Relaxed structures from a DFT study of a vacancy of B in BAs (F-43m)

They can include metastable forms and reference structures, such as a clean host or a free molecule. Learned potentials proposed many of the starting structures, and made any amorphous part.

A periodic cell (As108B107, charge -2, net moment 1 μB), relaxed in HSE06:
215
Lattice="0 14.3535 0 -14.3535 0 0 0 0 14.3535" pbc="T T T"
B -9.57 0.002 0
B 0 0 0.003
B -11.964 2.395 0
B -7.179 2.393 0
B -2.394 2.387 -0.001
B -9.572 4.787 0
B -4.789 4.782 -0.001
B -7.176 7.177 0.003
B -9.564 9.571 -0.001
B -4.781 9.566 0
B -11.959 11.966 -0.001
B -7.174 11.96 0
B -2.389 11.958 0
B -4.783 14.351 0
As -13.159 1.196 1.196
As -8.374 1.198 1.198
As -3.588 1.193 1.199
As -10.768 3.592 1.197
As -5.983 3.588 1.199
As -1.198 3.585 1.192
As -13.158 5.982 1.194
As -8.373 5.983 1.196
As -3.592 5.979 1.192
As -10.761 8.375 1.192
As -5.98 8.371 1.196
As -1.195 8.371 1.194
As -13.155 10.768 1.192
As -8.37 10.765 1.199
As -3.585 10.762 1.197
As -10.765 13.16 1.199
As -5.979 13.155 1.198
As -1.194 13.157 1.196
B -11.962 0.003 2.395
B -7.176 0 2.394
B -9.572 2.395 2.394
B -4.785 2.392 2.395
B 0 2.389 2.388
B -11.964 4.787 2.394
B -7.18 4.786 2.395
B -2.394 4.782 2.384
B -9.566 7.177 2.388
B -4.787 7.177 2.389
B 0 7.177 2.39
B -11.959 9.571 2.384
B -7.173 9.568 2.395
B -2.389 9.566 2.394
B -9.568 11.962 2.395
B -4.781 11.958 2.394
B 0 11.964 2.388
B -2.391 14.35 2.395
As -10.769 1.202 3.593
As -5.981 1.196 3.592
As -1.196 1.197 3.591
As -13.167 3.591 3.585
As -8.379 3.592 3.593
As -3.587 3.589 3.591
As -10.768 5.99 3.586
As -5.979 5.98 3.591
As -1.202 5.974 3.579
As -13.151 8.379 3.579
As -8.374 8.373 3.591
As -3.585 8.363 3.586
As -10.766 10.764 3.591
As -5.974 10.761 3.593
As -1.186 10.762 3.586
As -13.156 13.156 3.591
As -8.372 13.158 3.592
As -3.584 13.151 3.593
B -9.571 0.003 4.787
B 0 0 4.787
B -11.968 2.402 4.786
B -7.179 2.394 4.787
B -2.389 2.396 4.791
B -14.35 4.789 4.776
B -9.579 4.792 4.786
B -4.781 4.788 4.791
B -11.967 7.174 4.777
B -7.177 7.177 4.787
B -2.385 7.179 4.777
B -9.573 9.565 4.791
B -4.774 9.561 4.786
B -0.002 9.563 4.777
B -11.964 11.958 4.791
B -7.174 11.959 4.787
B -2.384 11.951 4.786
B -4.782 14.351 4.787
As -13.161 1.202 5.984
As -8.378 1.201 5.983
As -3.589 1.196 5.984
As -10.793 3.616 5.987
As -5.98 3.588 5.984
As -1.202 3.604 5.988
As -8.379 5.985 5.984
As -3.572 5.974 5.989
As -13.234 6.056 5.962
As -1.119 8.298 5.963
As -10.781 8.379 5.988
As -5.974 8.368 5.984
As -13.151 10.749 5.988
As -3.56 10.737 5.987
As -8.373 10.766 5.984
As -10.764 13.157 5.984
As -5.975 13.152 5.983
As -1.192 13.151 5.984
B -11.963 0.002 7.177
B -7.177 0 7.179
B -9.581 2.404 7.174
B -4.794 2.383 7.185
B -0.004 2.402 7.176
B -12.011 4.834 7.167
B -7.179 4.787 7.177
B -2.396 4.78 7.217
B -9.579 7.181 7.176
B -4.774 7.172 7.176
B -2.342 9.519 7.168
B -11.957 9.573 7.217
B -7.174 9.567 7.177
B -4.772 11.949 7.174
B -14.349 11.951 7.176
B -9.559 11.97 7.185
B -2.39 14.351 7.177
As -1.157 6.018 8.326
As -13.196 8.336 8.326
As -10.771 1.204 8.372
As -5.985 1.191 8.372
As -1.197 1.2 8.372
As -13.179 3.615 8.374
As -8.38 3.595 8.372
As -3.595 3.581 8.369
As -10.792 6.002 8.374
As -5.977 5.98 8.372
As -8.377 8.373 8.372
As -3.561 8.351 8.374
As -1.174 10.739 8.375
As -10.758 10.772 8.369
As -5.973 10.759 8.372
As -3.582 13.15 8.372
As -13.156 13.154 8.372
As -8.368 13.162 8.372
B -9.57 0.004 9.567
B 0 0 9.566
B -11.972 2.405 9.56
B -7.181 2.393 9.567
B -2.396 2.392 9.572
B -9.582 4.796 9.56
B -4.784 4.781 9.572
B -0.043 4.791 9.573
B -2.385 7.134 9.572
B -11.969 7.22 9.572
B -7.177 7.177 9.566
B -14.31 9.563 9.573
B -9.569 9.573 9.572
B -4.771 9.557 9.56
B -2.381 11.949 9.56
B -11.957 11.961 9.572
B -7.172 11.96 9.567
B -4.783 14.349 9.567
As -13.166 5.989 10.747
As -1.187 8.364 10.747
As -13.161 1.201 10.763
As -8.376 1.199 10.764
As -3.587 1.193 10.764
As -10.773 3.597 10.76
As -5.983 3.589 10.763
As -1.195 3.586 10.77
As -8.378 5.985 10.762
As -3.59 5.982 10.77
As -10.763 8.372 10.77
As -5.975 8.369 10.763
As -13.158 10.768 10.771
As -8.37 10.764 10.764
As -3.58 10.757 10.76
As -10.766 13.16 10.764
As -5.978 13.154 10.764
As -1.192 13.152 10.763
B -11.962 0.005 11.959
B -7.177 0 11.96
B -9.574 2.397 11.958
B -4.786 2.39 11.96
B -0.009 2.385 11.968
B -11.971 4.794 11.954
B -7.181 4.785 11.959
B -2.397 4.78 11.963
B -9.562 7.186 11.968
B -4.791 7.167 11.968
B 0 7.177 11.957
B -11.956 9.574 11.963
B -7.172 9.568 11.959
B -2.382 9.559 11.954
B -14.344 11.968 11.968
B -9.567 11.963 11.96
B -4.779 11.956 11.958
B -2.391 14.349 11.959
As -10.767 1.2 13.156
As -5.981 1.195 13.157
As -1.196 1.189 13.16
As -13.16 3.59 13.153
As -8.377 3.591 13.156
As -3.59 3.586 13.158
As -10.766 5.984 13.153
As -5.987 5.981 13.16
As -1.196 5.98 13.153
As -13.157 8.373 13.153
As -8.366 8.373 13.16
As -3.587 8.37 13.153
As -10.763 10.767 13.158
As -5.976 10.763 13.156
As -1.193 10.764 13.153
As -13.157 13.164 13.16
As -8.372 13.158 13.157
As -3.586 13.153 13.156
B -0.002 4.784 14.351
B -11.961 7.179 14.351
B -2.392 7.175 14.351
B -14.351 9.569 14.351

A periodic cell (As108B107, charge -3), relaxed in HSE06:
215
Lattice="0 14.3535 0 -14.3535 0 0 0 0 14.3535" pbc="T T T"
B -9.567 0 0
B -4.786 0 0
B 0 0 0
B -11.966 2.387 0.007
B -7.177 2.402 0
B -9.561 4.793 0.036
B 0 4.787 0
B -11.952 7.177 -0.001
B -2.402 7.177 0
B -4.793 9.561 0.036
B 0 9.567 0
B -7.177 11.952 0
B -2.387 11.967 0.007
As -8.318 6.036 1.141
As -6.036 8.318 1.141
As -13.16 1.194 1.194
As -8.371 1.201 1.194
As -3.59 1.2 1.194
As -10.763 3.59 1.187
As -5.987 3.611 1.19
As -1.2 3.59 1.194
As -13.152 5.982 1.194
As -3.611 5.987 1.189
As -10.743 8.367 1.189
As -1.201 8.371 1.194
As -8.367 10.743 1.189
As -13.154 10.763 1.194
As -3.59 10.764 1.187
As -10.763 13.154 1.194
As -5.982 13.153 1.194
As -1.193 13.16 1.194
B -11.96 -0.001 2.39
B -7.177 0 2.39
B -2.394 0.001 2.39
B -9.569 2.396 2.392
B -4.794 2.4 2.383
B -0.001 2.394 2.39
B -11.957 4.784 2.392
B -7.213 4.793 2.384
B -2.4 4.794 2.383
B -9.561 7.14 2.384
B -4.793 7.213 2.384
B 0 7.177 2.39
B -11.953 9.56 2.382
B -7.14 9.561 2.384
B -2.396 9.57 2.392
B -9.56 11.954 2.383
B -4.784 11.957 2.392
B 0.001 11.96 2.39
As -10.762 1.198 3.585
As -5.983 1.2 3.586
As -1.198 1.198 3.586
As -13.156 3.591 3.585
As -8.364 3.59 3.586
As -3.595 3.595 3.582
As -10.763 5.99 3.586
As -5.987 5.987 3.565
As -1.2 5.983 3.586
As -13.154 8.371 3.586
As -8.367 8.367 3.565
As -3.59 8.364 3.586
As -10.759 10.759 3.582
As -5.989 10.764 3.586
As -1.198 10.762 3.585
As -13.155 13.156 3.586
As -8.371 13.154 3.586
As -3.591 13.156 3.585
B -9.567 -0.001 4.782
B -4.786 0.001 4.782
B 0 0 4.783
B -11.96 2.394 4.783
B -7.184 2.387 4.789
B -2.396 2.396 4.78
B -9.569 4.784 4.78
B -4.794 4.794 4.776
B -0.001 4.786 4.782
B -11.966 7.169 4.789
B -7.177 7.177 4.775
B -2.387 7.185 4.789
B -9.56 9.56 4.776
B -4.784 9.57 4.78
B 0.001 9.568 4.782
B -11.957 11.958 4.78
B -7.169 11.967 4.789
B -2.393 11.96 4.783
As -13.156 1.197 5.979
As -8.371 1.194 5.983
As -3.59 1.198 5.978
As -10.762 3.591 5.979
As -5.983 3.59 5.977
As -1.198 3.591 5.978
As -13.16 5.983 5.983
As -8.371 5.982 5.975
As -3.59 5.983 5.977
As -10.763 8.371 5.977
As -5.982 8.371 5.975
As -1.193 8.371 5.983
As -13.155 10.763 5.978
As -8.371 10.763 5.977
As -3.591 10.762 5.979
As -10.763 13.156 5.978
As -5.983 13.16 5.983
As -1.197 13.157 5.979
B -11.96 0 7.176
B -7.177 0 7.176
B -2.394 0 7.176
B -9.567 2.394 7.177
B -4.786 2.394 7.176
B 0 2.394 7.176
B -11.96 4.786 7.177
B -7.177 4.787 7.176
B -2.394 4.786 7.176
B -9.567 7.177 7.176
B -4.786 7.177 7.176
B 0 7.177 7.176
B -11.96 9.568 7.175
B -7.177 9.567 7.176
B -2.394 9.568 7.177
B -9.567 11.96 7.176
B -4.786 11.96 7.177
B 0 11.96 7.176
As -10.763 1.198 8.374
As -5.983 1.194 8.37
As -1.197 1.197 8.373
As -13.155 3.591 8.374
As -8.371 3.59 8.376
As -3.591 3.591 8.374
As -10.763 5.983 8.376
As -5.982 5.982 8.377
As -1.193 5.983 8.37
As -13.16 8.371 8.37
As -8.371 8.371 8.377
As -3.59 8.371 8.376
As -10.762 10.762 8.374
As -5.983 10.763 8.376
As -1.198 10.763 8.374
As -13.156 13.157 8.373
As -8.371 13.16 8.37
As -3.59 13.156 8.374
B -9.567 0.001 9.57
B -4.786 -0.001 9.57
B 0 0 9.57
B -11.957 2.396 9.572
B -7.169 2.387 9.563
B -2.393 2.394 9.57
B -9.56 4.794 9.576
B -4.784 4.784 9.573
B 0.001 4.786 9.57
B -11.966 7.185 9.563
B -7.177 7.177 9.578
B -2.387 7.169 9.563
B -9.569 9.57 9.573
B -4.794 9.56 9.576
B -0.001 9.568 9.57
B -11.96 11.96 9.57
B -7.184 11.967 9.563
B -2.396 11.958 9.572
As -13.155 1.198 10.767
As -8.371 1.2 10.766
As -3.591 1.198 10.767
As -10.759 3.595 10.771
As -5.989 3.59 10.766
As -1.198 3.591 10.767
As -13.154 5.983 10.766
As -8.367 5.987 10.787
As -3.59 5.99 10.766
As -10.763 8.364 10.766
As -5.987 8.367 10.787
As -1.2 8.371 10.766
As -13.156 10.762 10.767
As -8.364 10.764 10.766
As -3.595 10.759 10.771
As -10.762 13.156 10.767
As -5.983 13.154 10.766
As -1.198 13.156 10.767
B -11.96 0.001 11.962
B -7.177 0 11.963
B -2.394 -0.001 11.962
B -9.56 2.4 11.97
B -4.784 2.396 11.96
B 0.001 2.394 11.962
B -11.953 4.794 11.97
B -7.14 4.793 11.969
B -2.396 4.784 11.96
B -4.793 7.14 11.969
B -9.561 7.213 11.969
B 0 7.177 11.963
B -11.957 9.57 11.96
B -7.213 9.561 11.969
B -2.4 9.56 11.97
B -9.569 11.957 11.96
B -4.794 11.954 11.97
B -0.001 11.96 11.962
As -10.763 1.2 13.159
As -5.982 1.201 13.158
As -1.193 1.194 13.159
As -13.154 3.59 13.159
As -8.367 3.611 13.163
As -3.59 3.59 13.166
As -10.743 5.987 13.163
As -6.036 6.036 13.212
As -1.201 5.982 13.159
As -8.318 8.318 13.212
As -13.152 8.371 13.159
As -3.611 8.367 13.163
As -5.987 10.743 13.163
As -10.763 10.764 13.166
As -1.2 10.763 13.159
As -13.16 13.16 13.159
As -8.371 13.153 13.159
As -3.59 13.154 13.159
B -2.387 2.387 14.345
B -4.793 4.793 14.317
B -9.561 9.561 14.317
B -11.966 11.967 14.345
